Relaxed structures from a DFT study of one Ru atom on free-standing monolayer 1H-MoS2 with a vacancy of one Mo and all its six S neighbours

They can include metastable forms and reference structures, such as a clean host or a free molecule. Learned potentials proposed many of the starting structures, and made any amorphous part.

A slab (Mo26RuS48, net moment 4 μB), relaxed in r2SCAN+rVV10:
75
Lattice="14.2758 8.2421 0 -14.2758 8.2421 0 0 0 17" pbc="T T F"
S -3.055 1.781 6.94
S -1.598 4.473 6.947
S -0.035 7.286 6.95
S -4.782 10.093 6.95
S -1.605 10.092 6.948
S 6.287 12.827 6.95
S 3.066 12.888 6.945
S 0.016 12.977 6.936
S 2.92 1.691 6.976
S 1.513 4.441 6.959
S 4.709 4.529 6.958
S -4.79 4.555 6.954
S 7.942 4.601 6.958
S -9.68 7.347 6.952
S -6.408 7.332 6.951
S -3.207 7.31 6.951
S 3.138 7.287 6.952
S 6.341 7.319 6.955
S 9.632 7.379 6.967
S -8.01 10.074 6.955
S 1.543 10.076 6.95
S 4.716 10.075 6.952
S 7.927 10.068 6.957
S -3.092 12.913 6.955
Mo 1.369 2.643 8.504
Mo -1.486 2.683 8.498
Mo 4.645 2.692 8.499
Mo -0.041 5.427 8.5
Mo 3.121 5.439 8.504
Mo -6.391 5.491 8.503
Mo -3.2 5.461 8.501
Mo 6.322 5.48 8.504
Mo 9.568 5.536 8.501
Mo -11.321 8.099 8.492
Mo -8.019 8.247 8.497
Mo -4.8 8.245 8.5
Mo -1.614 8.236 8.499
Mo 1.549 8.222 8.498
Mo 4.73 8.228 8.502
Mo 7.947 8.246 8.506
Mo 11.278 8.274 8.508
Mo -6.382 10.999 8.499
Mo -3.172 11.022 8.497
Mo -0.024 11.032 8.492
Mo 3.115 11.006 8.498
Mo 6.314 10.989 8.502
Mo 9.528 10.965 8.506
Mo 4.674 13.752 8.498
Mo -1.486 13.885 8.492
Mo 1.582 13.904 8.497
Ru -0.564 16.146 8.505
S 2.915 1.686 10.025
S 1.516 4.443 10.045
S 4.707 4.528 10.046
S 7.943 4.598 10.045
S -9.69 7.343 10.044
S -6.411 7.335 10.049
S -3.206 7.312 10.049
S -0.035 7.288 10.049
S 3.135 7.29 10.05
S 9.629 7.373 10.044
S -8.011 10.074 10.043
S -4.78 10.095 10.047
S -1.602 10.095 10.044
S 1.538 10.08 10.044
S -3.082 12.913 10.037
S -3.048 1.786 10.064
S -1.599 4.476 10.053
S -4.789 4.56 10.05
S 6.338 7.319 10.053
S 4.713 10.077 10.05
S 7.925 10.069 10.053
S 6.284 12.83 10.051
S 3.062 12.897 10.052
S 0.012 12.978 10.059

A slab (Mo26RuS48), relaxed in r2SCAN+rVV10:
75
Lattice="14.2758 8.2421 0 -14.2758 8.2421 0 0 0 17" pbc="T T F"
S 2.967 1.727 6.945
S -0.013 13.051 6.945
S -2.959 1.707 6.955
S -1.532 4.425 6.96
S 1.55 4.442 6.959
S -4.733 4.536 6.956
S 4.738 4.543 6.954
S -7.965 4.598 6.955
S -6.375 7.325 6.954
S -3.16 7.296 6.955
S 0.002 7.295 6.954
S 3.165 7.309 6.954
S 6.376 7.33 6.955
S -9.68 7.37 6.968
S 9.676 7.355 6.959
S -7.98 10.071 6.952
S -4.748 10.087 6.953
S -1.566 10.108 6.954
S 1.563 10.117 6.952
S 4.744 10.099 6.954
S 7.98 10.071 6.955
S -6.317 12.833 6.954
S -3.073 12.92 6.958
S 3.052 12.94 6.969
Ru -0.097 0.058 8.499
Mo -1.389 2.582 8.5
Mo 1.422 2.607 8.5
Mo -4.674 2.698 8.5
Mo 4.68 2.705 8.5
Mo -3.145 5.432 8.5
Mo 0.005 5.423 8.5
Mo 3.154 5.449 8.5
Mo -9.59 5.536 8.5
Mo -6.349 5.482 8.5
Mo 6.349 5.483 8.5
Mo -11.35 8.202 8.5
Mo -7.994 8.249 8.5
Mo -4.761 8.236 8.5
Mo -1.575 8.243 8.5
Mo 4.762 8.246 8.5
Mo 7.998 8.248 8.5
Mo 11.344 8.153 8.5
Mo 1.578 8.251 8.5
Mo -6.357 10.991 8.499
Mo -3.143 11.027 8.499
Mo 3.134 11.041 8.5
Mo 6.353 10.998 8.5
Mo -0.004 11.078 8.5
Mo -4.695 13.767 8.499
Mo -1.548 13.949 8.5
Mo 1.497 13.972 8.5
S -2.959 1.707 10.044
S -1.532 4.426 10.04
S 1.55 4.442 10.041
S -4.733 4.537 10.044
S 4.738 4.543 10.046
S -7.965 4.598 10.044
S -6.375 7.325 10.045
S -3.16 7.296 10.044
S 0.002 7.295 10.045
S 3.165 7.309 10.046
S 6.376 7.33 10.044
S -9.68 7.37 10.031
S 9.675 7.355 10.04
S -7.98 10.07 10.048
S -4.748 10.087 10.046
S -1.566 10.108 10.046
S 1.563 10.117 10.048
S 4.744 10.099 10.045
S 7.98 10.071 10.044
S -6.317 12.833 10.045
S -3.073 12.92 10.041
S 3.052 12.941 10.031
S 2.967 1.727 10.055
S -0.013 13.051 10.055

A slab (Mo26RuS48, net moment 2 μB), relaxed in r2SCAN+rVV10:
75
Lattice="14.2758 8.2421 0 -14.2758 8.2421 0 0 0 17" pbc="T T F"
S 2.954 1.724 6.848
S -4.767 4.547 6.839
S -1.52 4.459 6.833
S 9.654 7.329 6.834
S 7.954 10.097 6.839
S -3.101 12.894 6.85
S -0.017 13.064 6.848
S 1.559 4.48 6.85
S 4.732 4.549 6.865
S -7.977 4.605 6.872
S -6.393 7.331 6.866
S -3.171 7.291 6.868
S 0.003 7.319 6.858
S 3.165 7.331 6.863
S 6.376 7.343 6.868
S -9.686 7.369 6.881
S -8.002 10.073 6.865
S -4.767 10.077 6.863
S -1.574 10.111 6.864
S 1.551 10.135 6.865
S 4.731 10.113 6.866
S -6.337 12.822 6.858
S 3.051 12.945 6.881
S -2.954 1.705 7.026
Mo -4.725 2.727 8.357
Mo -1.266 2.667 8.43
Mo 1.41 2.662 8.396
Mo 4.662 2.711 8.409
Mo -3.155 5.41 8.394
Mo -9.595 5.54 8.418
Mo -6.363 5.493 8.417
Mo 0.005 5.452 8.404
Mo 3.154 5.472 8.405
Mo 6.344 5.488 8.406
Mo 11.333 8.004 8.431
Mo -11.345 8.184 8.418
Mo -4.776 8.231 8.412
Mo -1.581 8.246 8.406
Mo -8.007 8.253 8.415
Mo 1.574 8.269 8.412
Mo 4.759 8.263 8.412
Mo 8.013 8.27 8.394
Mo -6.374 10.986 8.412
Mo -3.162 11.017 8.404
Mo 3.124 11.05 8.414
Mo 6.337 11.006 8.417
Mo -0.016 11.091 8.408
Mo -4.719 13.753 8.405
Mo -1.601 13.932 8.396
Mo 1.515 13.975 8.418
Ru -0.386 0.223 8.752
S -4.734 4.518 9.934
S 1.551 4.471 9.946
S -3.17 7.279 9.942
S 6.387 7.347 9.942
S -9.687 7.375 9.949
S 7.996 10.083 9.934
S -3.097 12.905 9.946
S 3.045 12.944 9.949
S 2.924 1.723 9.963
S -1.532 4.442 9.963
S -7.975 4.604 9.962
S 4.731 4.552 9.953
S 7.941 4.586 9.955
S -6.388 7.332 9.963
S -0.001 7.313 9.955
S 3.165 7.325 9.957
S 9.662 7.347 9.963
S -8.003 10.077 9.962
S -4.761 10.08 9.957
S -1.576 10.111 9.952
S 1.547 10.135 9.962
S 4.732 10.108 9.963
S -0.03 13.09 9.963
S -1.913 1.105 10.167

A slab (Mo26RuS48), relaxed in r2SCAN+rVV10:
75
Lattice="14.2758 8.2421 0 -14.2758 8.2421 0 0 0 17" pbc="T T F"
S -2.965 1.727 6.946
S 0.009 13.048 6.943
S 2.954 1.71 6.955
S -1.552 4.444 6.957
S 1.53 4.43 6.958
S -4.741 4.543 6.954
S 4.731 4.537 6.955
S 7.962 4.597 6.955
S -6.381 7.329 6.955
S -3.169 7.309 6.953
S -0.005 7.296 6.954
S 3.158 7.297 6.955
S 6.374 7.325 6.954
S -9.683 7.355 6.961
S 9.681 7.369 6.969
S -7.984 10.071 6.955
S -4.747 10.098 6.954
S -1.567 10.116 6.951
S 1.564 10.108 6.953
S 4.746 10.087 6.953
S 7.979 10.07 6.952
S 6.313 12.833 6.954
S -3.055 12.937 6.968
S 3.068 12.918 6.959
Ru 0.095 0.057 8.499
Mo -1.418 2.612 8.5
Mo 1.385 2.59 8.5
Mo -4.681 2.704 8.499
Mo 4.671 2.698 8.499
Mo -3.157 5.449 8.499
Mo -0.007 5.425 8.5
Mo 3.143 5.434 8.5
Mo -6.353 5.483 8.499
Mo 6.347 5.482 8.499
Mo 9.588 5.535 8.5
Mo -11.354 8.157 8.5
Mo -8.003 8.248 8.499
Mo -4.766 8.245 8.499
Mo 1.572 8.243 8.5
Mo 4.76 8.236 8.499
Mo 7.994 8.248 8.499
Mo 11.353 8.2 8.5
Mo -1.581 8.251 8.499
Mo -6.356 10.997 8.499
Mo -3.138 11.039 8.5
Mo 3.14 11.026 8.5
Mo 6.355 10.991 8.499
Mo 0 11.076 8.5
Mo 4.69 13.767 8.499
Mo 1.54 13.945 8.5
Mo -1.499 13.966 8.5
S 2.954 1.71 10.044
S -1.552 4.444 10.042
S 1.53 4.43 10.041
S -4.741 4.543 10.045
S 4.731 4.537 10.044
S 7.962 4.597 10.044
S -6.381 7.329 10.044
S -3.169 7.309 10.046
S -0.005 7.296 10.045
S 3.159 7.297 10.044
S 6.374 7.325 10.045
S -9.683 7.355 10.038
S 9.68 7.369 10.031
S -7.984 10.071 10.044
S -4.748 10.098 10.045
S -1.567 10.116 10.048
S 1.564 10.108 10.046
S 4.746 10.087 10.046
S 7.979 10.07 10.047
S 6.314 12.833 10.045
S -3.056 12.937 10.032
S 3.069 12.918 10.04
S -2.966 1.727 10.053
S 0.009 13.047 10.057

A slab (Mo26RuS48, net moment 2 μB), relaxed in r2SCAN+rVV10:
75
Lattice="14.2758 8.2421 0 -14.2758 8.2421 0 0 0 17" pbc="T T F"
S 3.01 1.796 6.936
S 1.556 4.477 6.946
S 0.003 7.302 6.949
S -6.322 12.828 6.949
S -3.112 12.882 6.943
S -0.039 12.988 6.929
S -2.922 1.701 6.969
S -4.732 4.529 6.957
S -1.534 4.45 6.954
S 4.754 4.563 6.952
S -6.372 7.317 6.952
S -3.165 7.293 6.952
S 3.171 7.314 6.951
S 6.376 7.336 6.951
S 9.65 7.347 6.954
S -9.66 7.375 6.957
S -7.966 10.07 6.951
S -4.753 10.073 6.951
S -1.573 10.092 6.951
S 1.571 10.104 6.953
S 4.752 10.097 6.951
S 7.992 10.074 6.957
S 6.304 12.841 6.957
S 3.052 12.919 6.964
Mo -4.659 2.694 8.5
Mo -1.361 2.656 8.5
Mo 1.419 2.688 8.5
Mo 4.711 2.732 8.5
Mo -3.149 5.44 8.5
Mo 0.01 5.445 8.5
Mo -9.597 5.541 8.5
Mo -6.351 5.477 8.5
Mo 3.166 5.463 8.5
Mo 6.357 5.495 8.499
Ru -13.705 7.957 8.5
Mo 11.286 8.118 8.5
Mo -7.983 8.247 8.5
Mo -4.762 8.227 8.5
Mo -1.58 8.237 8.5
Mo 1.58 8.245 8.5
Mo 4.767 8.249 8.499
Mo 7.99 8.241 8.499
Mo -11.298 8.287 8.5
Mo -6.352 10.988 8.5
Mo -3.156 11.007 8.5
Mo -0.007 11.049 8.5
Mo 3.143 11.027 8.5
Mo 6.356 10.997 8.5
Mo -4.709 13.753 8.5
Mo -1.617 13.873 8.5
Mo 1.445 13.9 8.5
S -2.921 1.701 10.031
S -1.534 4.45 10.046
S -4.732 4.529 10.043
S 4.754 4.563 10.047
S -6.372 7.317 10.047
S -3.164 7.293 10.048
S 3.172 7.314 10.048
S 6.376 7.336 10.048
S 9.65 7.347 10.045
S -9.66 7.375 10.043
S -7.966 10.07 10.049
S -4.754 10.073 10.048
S -1.573 10.092 10.049
S 1.571 10.104 10.046
S 4.752 10.097 10.048
S 7.992 10.074 10.042
S -6.322 12.828 10.05
S 6.304 12.841 10.042
S 3.053 12.919 10.036
S 3.01 1.796 10.064
S 1.556 4.477 10.054
S 0.003 7.302 10.05
S -3.112 12.882 10.057
S -0.039 12.987 10.071

A slab (Mo26S48), relaxed in r2SCAN+rVV10:
74
Lattice="14.2758 8.2421 0 -14.2758 8.2421 0 0 0 17" pbc="T T F"
S -3.08 1.828 6.933
S -1.532 4.436 6.942
S -4.778 4.574 6.924
S 9.555 7.36 6.895
S 7.901 10.109 6.911
S 2.928 1.708 7.001
S 1.505 4.502 6.968
S 4.699 4.545 6.993
S -7.96 4.61 6.97
S 7.943 4.615 7
S -3.173 7.317 6.986
S -0.033 7.32 7.001
S 3.113 7.318 6.993
S 6.298 7.331 6.963
S -9.599 7.352 6.968
S -6.366 7.362 6.983
S -7.993 10.103 7.001
S -4.75 10.132 7.008
S -1.591 10.15 7.013
S 1.523 10.136 7.01
S 4.703 10.104 6.978
S 3.109 12.908 6.982
S -3.084 12.984 7.02
S -0.001 13.101 7.037
Mo 11.087 8.276 8.42
Mo 9.519 10.96 8.422
Mo -1.432 2.638 8.465
Mo 1.347 2.734 8.503
Mo 4.649 2.715 8.537
Mo -3.171 5.411 8.494
Mo -0.037 5.442 8.543
Mo -9.549 5.53 8.534
Mo -6.352 5.503 8.515
Mo 3.11 5.462 8.539
Mo 6.314 5.503 8.531
Mo 9.551 5.59 8.541
Mo -11.202 8.102 8.518
Mo -7.976 8.261 8.537
Mo -4.764 8.258 8.538
Mo -1.604 8.263 8.547
Mo 1.539 8.262 8.55
Mo 4.718 8.257 8.526
Mo 7.93 8.284 8.471
Mo -6.368 11.025 8.549
Mo 3.132 11.043 8.542
Mo 6.326 11.009 8.513
Mo 1.661 13.905 8.548
Mo -3.159 11.087 8.559
Mo -0.03 11.111 8.559
Mo -1.594 14.016 8.568
S 13.383 8.246 8.79
S -1.613 4.329 10.038
S -4.741 4.492 10.028
S 9.608 7.511 10.042
S 7.976 10.089 10.028
S 2.9 1.715 10.051
S 1.503 4.479 10.091
S 4.703 4.55 10.079
S -7.94 4.596 10.073
S 7.934 4.638 10.088
S -6.365 7.339 10.08
S -3.183 7.271 10.067
S -0.04 7.31 10.099
S 3.132 7.318 10.086
S -9.614 7.358 10.095
S 6.342 7.36 10.056
S -8.002 10.096 10.082
S -4.758 10.116 10.091
S -1.592 10.139 10.1
S 1.536 10.133 10.091
S 4.732 10.102 10.077
S 3.124 12.909 10.105
S -3.099 12.991 10.094
S 0.015 13.082 10.082
